Relaxed structures: Pb2SnBr6

Hydrostatic pressure was applied to Pb2SnBr6. The atoms and the lattice relaxed at each pressure.

Pb2SnBr6 (R-3m), relaxed in LDA (our DFT code):
{"group": "R-3m", "cell": {"a": 4.29, "c": 54.597}, "sites": [["Br", "6c", 0, 0, 0.08], ["Br", "6c", 0, 0, 0.1919], ["Br", "6c", 0, 0, 0.3038], ["Pb", "6c", 0, 0, 0.444], ["Sn", "3a", 0, 0, 0]]}

Pb2SnBr6 (R-3m), at 1 GPa, relaxed in r2SCAN+rVV10 (our DFT code):
{"group": "R-3m", "cell": {"a": 4.323, "c": 54.98}, "sites": [["Br", "6c", 0, 0, 0.0798], ["Br", "6c", 0, 0, 0.1918], ["Br", "6c", 0, 0, 0.3037], ["Pb", "6c", 0, 0, 0.444], ["Sn", "3a", 0, 0, 0]]}

Pb2SnBr6 (R-3m), at 1 GPa, relaxed in rVV10 (VASP):
{"group": "R-3m", "cell": {"a": 4.38, "c": 54.726}, "sites": [["Br", "6c", 0, 0, 0.0793], ["Br", "6c", 0, 0, 0.1909], ["Br", "6c", 0, 0, 0.3029], ["Pb", "6c", 0, 0, 0.4442], ["Sn", "3a", 0, 0, 0]]}

Pb2SnBr6 (R-3m), at 1 GPa, relaxed in LDA (our DFT code):
{"group": "R-3m", "cell": {"a": 4.243, "c": 53.41}, "sites": [["Br", "6c", 0, 0, 0.0791], ["Br", "6c", 0, 0, 0.191], ["Br", "6c", 0, 0, 0.303], ["Pb", "6c", 0, 0, 0.444], ["Sn", "3a", 0, 0, 0]]}

Pb2SnBr6 (R-3m), at 2 GPa, relaxed in r2SCAN+rVV10 (our DFT code):
{"group": "R-3m", "cell": {"a": 4.276, "c": 54.194}, "sites": [["Br", "6c", 0, 0, 0.0792], ["Br", "6c", 0, 0, 0.1911], ["Br", "6c", 0, 0, 0.3031], ["Pb", "6c", 0, 0, 0.444], ["Sn", "3a", 0, 0, 0]]}

Pb2SnBr6 (R-3m), at 2 GPa, relaxed in rVV10 (VASP):
{"group": "R-3m", "cell": {"a": 4.331, "c": 54.061}, "sites": [["Br", "6c", 0, 0, 0.0787], ["Br", "6c", 0, 0, 0.1903], ["Br", "6c", 0, 0, 0.3024], ["Pb", "6c", 0, 0, 0.4441], ["Sn", "3a", 0, 0, 0]]}

Pb2SnBr6 (R-3m), at 2 GPa, relaxed in LDA (our DFT code):
{"group": "R-3m", "cell": {"a": 4.198, "c": 52.789}, "sites": [["Br", "6c", 0, 0, 0.0785], ["Br", "6c", 0, 0, 0.1904], ["Br", "6c", 0, 0, 0.3024], ["Pb", "6c", 0, 0, 0.444], ["Sn", "3a", 0, 0, 0]]}

Pb2SnBr6 (R-3m), at 3 GPa, relaxed in r2SCAN+rVV10 (our DFT code):
{"group": "R-3m", "cell": {"a": 4.23, "c": 53.736}, "sites": [["Br", "6c", 0, 0, 0.0787], ["Br", "6c", 0, 0, 0.1906], ["Br", "6c", 0, 0, 0.3027], ["Pb", "6c", 0, 0, 0.444], ["Sn", "3a", 0, 0, 0]]}

Pb2SnBr6 (R-3m), at 3 GPa, relaxed in rVV10 (VASP):
{"group": "R-3m", "cell": {"a": 4.285, "c": 53.654}, "sites": [["Br", "6c", 0, 0, 0.0782], ["Br", "6c", 0, 0, 0.1899], ["Br", "6c", 0, 0, 0.302], ["Pb", "6c", 0, 0, 0.4441], ["Sn", "3a", 0, 0, 0]]}

Pb2SnBr6 (R-3m), at 3 GPa, relaxed in LDA (our DFT code):
{"group": "R-3m", "cell": {"a": 4.153, "c": 52.463}, "sites": [["Br", "6c", 0, 0, 0.078], ["Br", "6c", 0, 0, 0.1899], ["Br", "6c", 0, 0, 0.302], ["Pb", "6c", 0, 0, 0.444], ["Sn", "3a", 0, 0, 0]]}

Pb2SnBr6 (R-3m), at 4 GPa, relaxed in r2SCAN+rVV10 (our DFT code):
{"group": "R-3m", "cell": {"a": 4.184, "c": 53.494}, "sites": [["Br", "6c", 0, 0, 0.0783], ["Br", "6c", 0, 0, 0.1903], ["Br", "6c", 0, 0, 0.3023], ["Pb", "6c", 0, 0, 0.444], ["Sn", "3a", 0, 0, 0]]}

Pb2SnBr6 (R-3m), at 4 GPa, relaxed in rVV10 (VASP):
{"group": "R-3m", "cell": {"a": 4.24, "c": 53.424}, "sites": [["Br", "6c", 0, 0, 0.0779], ["Br", "6c", 0, 0, 0.1896], ["Br", "6c", 0, 0, 0.3017], ["Pb", "6c", 0, 0, 0.4441], ["Sn", "3a", 0, 0, 0]]}

Pb2SnBr6 (R-3m), at 4 GPa, relaxed in LDA (our DFT code):
{"group": "R-3m", "cell": {"a": 4.108, "c": 52.325}, "sites": [["Br", "6c", 0, 0, 0.0777], ["Br", "6c", 0, 0, 0.1895], ["Br", "6c", 0, 0, 0.3017], ["Pb", "6c", 0, 0, 0.444], ["Sn", "3a", 0, 0, 0]]}
